Relaxed point defects in Ti2CoSi2 (C2/m)

Each is one defect in a periodic cell, named by the atoms that it adds and removes. Nearby atoms may have rearranged, and its site needn't be the most stable one. Unless it was free, the lattice is the bulk crystal's, which may come from another functional.

One Ti vacancy (Co12Si24Ti23, net moment 0.3 μB), relaxed in r2SCAN:
59
Lattice="-4.2711 -3.7534 7.795 -9.3688 3.7534 -0.097 -5.0976 -3.7534 -7.892" pbc="T T T"
Ti -8.524 -1.868 -7.173
Ti -13.186 0.005 -7.188
Ti -11.196 -1.863 -5.386
Co -13.959 -1.907 -5.077
Co -9.316 -3.755 -4.997
Co -4.586 -1.847 -4.981
Co -9.295 -0.015 -5.02
Si -8.203 -1.915 -4.642
Si -12.967 -0.001 -4.62
Si -15.56 -1.85 -3.505
Si -10.904 -3.757 -3.412
Si -6.192 -1.905 -3.408
Si -10.903 -0.002 -3.424
Co -9.842 -1.879 -3.043
Co -5.168 -3.754 -2.892
Ti -7.932 -3.763 -2.68
Ti -12.653 -1.874 -2.689
Ti -7.964 -0.008 -2.663
Ti -3.284 -1.877 -2.594
Si -13.341 -3.755 -1.11
Si -8.654 -1.892 -1.073
Si -13.325 -0.002 -1.084
Si -8.667 -5.619 -1.039
Si -3.961 0.003 -1.002
Si -8.669 1.882 -1.032
Ti -10.667 -3.791 -0.866
Ti -15.348 -1.877 -0.934
Ti -10.656 0.035 -0.865
Ti -5.972 -1.882 -0.835
Ti -12.764 -1.887 0.633
Ti -8.091 -3.761 0.688
Ti -3.43 -1.878 0.723
Ti -8.097 0.005 0.681
Si -14.775 -3.751 0.808
Si -10.093 -1.88 0.839
Si -10.129 -5.744 0.944
Si -5.411 -3.76 0.914
Si -5.41 0.003 0.913
Si -10.132 1.995 0.944
Ti -10.76 -3.757 2.441
Ti -15.461 -1.888 2.412
Ti -10.758 0.003 2.436
Ti -6.09 -1.879 2.508
Co -8.896 -1.876 2.809
Co -13.561 0.014 2.772
Si -7.83 -3.743 3.232
Si -12.522 -1.876 3.182
Si -7.827 -0.009 3.232
Si -3.105 -1.841 3.251
Si -10.492 -1.877 4.415
Si -5.8 -3.749 4.452
Co -9.442 -3.761 4.821
Co -14.122 -1.875 4.791
Co -9.441 0.006 4.816
Co -4.737 -1.878 4.862
Ti -12.233 0.017 5.143
Ti -7.556 -1.881 5.187
Ti -5.561 -3.746 6.977
Ti -10.258 -1.873 6.968

One Co vacancy (Co11Si24Ti24, net moment 1.4 μB), relaxed in r2SCAN:
59
Lattice="-4.2711 -3.7534 7.795 -9.3688 3.7534 -0.097 -5.0976 -3.7534 -7.892" pbc="T T T"
Ti -13.166 -0.007 -7.193
Ti -8.473 -1.878 -7.148
Ti -6.499 -3.756 -5.371
Ti -11.211 -1.871 -5.404
Co -13.969 -1.902 -5.115
Co -9.282 -3.75 -5.023
Co -4.599 -1.851 -5.019
Co -9.292 -0.01 -5.003
Si -8.207 -1.881 -4.583
Si -13.071 0 -4.589
Si -10.959 -0.002 -3.457
Si -10.898 -3.749 -3.434
Si -6.092 -2.078 -3.355
Si -15.461 -1.674 -3.449
Co -9.856 -1.854 -3.028
Ti -7.957 -3.748 -2.657
Ti -12.668 -1.879 -2.688
Ti -3.297 -1.876 -2.595
Ti -7.942 -0.013 -2.649
Si -8.652 -5.633 -1.054
Si -13.332 -3.759 -1.094
Si -8.669 -1.872 -1.054
Si -13.374 0.003 -1.128
Si -8.658 1.874 -1.071
Si -3.961 0.002 -0.998
Ti -10.667 -3.741 -0.882
Ti -15.368 -1.928 -0.897
Ti -10.675 -0.004 -0.888
Ti -6.004 -1.823 -0.802
Ti -12.76 -1.854 0.636
Ti -8.074 -3.746 0.687
Ti -3.383 -1.899 0.745
Ti -8.061 -0.001 0.676
Si -10.087 -5.623 0.841
Si -14.756 -3.762 0.828
Si -10.085 1.863 0.84
Si -5.401 -3.752 0.889
Si -10.095 -1.871 0.864
Si -5.391 0.008 0.922
Ti -15.479 -1.876 2.377
Ti -10.749 -3.772 2.471
Ti -6.084 -1.883 2.496
Ti -10.749 0.021 2.477
Co -8.896 -1.876 2.823
Co -13.556 0.006 2.775
Si -7.83 -3.742 3.234
Si -12.513 -1.879 3.194
Si -7.829 -0.011 3.232
Si -3.109 -1.87 3.304
Si -10.468 -1.876 4.434
Si -5.804 -3.756 4.461
Co -9.463 -3.812 4.827
Co -14.143 -1.898 4.768
Co -9.46 0.061 4.824
Co -4.736 -1.879 4.871
Ti -12.222 0.006 5.144
Ti -7.555 -1.876 5.196
Ti -5.57 -3.762 7.013
Ti -10.254 -1.88 6.981

One Si vacancy (Co12Si23Ti24, net moment 0.2 μB), relaxed in r2SCAN:
59
Lattice="-4.2711 -3.7534 7.795 -9.3688 3.7534 -0.097 -5.0976 -3.7534 -7.892" pbc="T T T"
Ti -8.464 -1.893 -7.116
Ti -13.156 -0.006 -7.142
Ti -6.512 -3.747 -5.353
Ti -11.197 -1.929 -5.404
Co -13.756 -1.522 -5.144
Co -9.288 -3.752 -4.997
Co -4.393 -2.216 -5.033
Co -9.4 -0.017 -4.959
Si -8.238 -1.864 -4.556
Si -15.466 -1.849 -3.525
Si -11.153 -0.006 -3.512
Si -10.91 -3.749 -3.428
Si -6.118 -1.905 -3.428
Co -4.92 -3.75 -3.05
Co -9.916 -1.82 -3.024
Co -9.927 1.809 -3.031
Ti -7.888 -3.752 -2.627
Ti -12.687 -1.946 -2.648
Ti -3.31 -1.808 -2.563
Ti -7.926 -0.013 -2.631
Si -8.635 -5.637 -1.058
Si -13.33 -3.793 -1.05
Si -8.667 -1.879 -1.069
Si -13.282 0.007 -1.091
Si -8.662 1.886 -1.079
Si -3.957 0.029 -0.964
Ti -10.65 -3.779 -0.865
Ti -15.322 -1.879 -0.94
Ti -10.644 0.013 -0.904
Ti -5.971 -1.866 -0.848
Ti -12.731 -1.876 0.645
Ti -8.049 -3.743 0.675
Ti -8.061 -0.001 0.672
Si -14.765 -3.759 0.841
Ti -3.36 -1.862 0.753
Si -10.051 -5.647 0.869
Si -5.369 -3.729 0.897
Si -10.084 -1.875 0.865
Si -5.388 -0.022 0.925
Si -10.062 1.896 0.859
Ti -15.457 -1.822 2.374
Ti -10.758 -3.776 2.458
Ti -6.126 -1.884 2.505
Ti -10.744 0.019 2.452
Co -8.866 -1.878 2.838
Co -13.541 0.015 2.78
Si -7.909 -3.843 3.244
Si -12.544 -1.903 3.203
Si -7.921 0.094 3.247
Si -3.101 -1.866 3.316
Si -10.51 -1.883 4.409
Si -5.8 -3.756 4.452
Co -9.457 -3.725 4.897
Co -4.748 -1.871 4.862
Co -9.46 -0.041 4.903
Ti -7.565 -1.879 5.196
Ti -12.197 0.009 5.162
Ti -5.561 -3.74 7.011
Ti -10.255 -1.889 6.972
